Relaxed crystal structures

TcCoGe4 (I4/mcm), relaxed in r2SCAN:
{"group": "I4/mcm", "cell": {"a": 5.76, "c": 10.734}, "sites": [["Tc", "4c", 0, 0, 0], ["Co", "4a", 0, 0, 0.25], ["Ge", "16l", 0.157, 0.657, 0.135]]}

MnCoSn4 (I4/m), relaxed in r2SCAN:
{"group": "I4/m", "cell": {"a": 6.48, "c": 11.558}, "sites": [["Mn", "2a", 0, 0, 0], ["Mn", "2b", 0, 0, 0.5], ["Co", "4e", 0, 0, 0.2338], ["Sn", "16i", 0.1581, 0.333, 0.3645]]}

MnRhGe4 (I4/mcm), relaxed in r2SCAN:
{"group": "I4/mcm", "cell": {"a": 6.046, "c": 10.687}, "sites": [["Mn", "4c", 0, 0, 0], ["Rh", "4a", 0, 0, 0.25], ["Ge", "16l", 0.1491, 0.6491, 0.1326]]}

MnCoSi4 (I4/m), relaxed in r2SCAN:
{"group": "I4/m", "cell": {"a": 5.543, "c": 9.961}, "sites": [["Mn", "2a", 0, 0, 0], ["Mn", "2b", 0, 0, 0.5], ["Co", "4e", 0, 0, 0.2389], ["Si", "16i", 0.1459, 0.3385, 0.363]]}

TcCoSi4 (I4/mcm), relaxed in r2SCAN:
{"group": "I4/mcm", "cell": {"a": 5.465, "c": 10.502}, "sites": [["Tc", "4c", 0, 0, 0], ["Co", "4a", 0, 0, 0.25], ["Si", "16l", 0.1559, 0.6559, 0.1415]]}
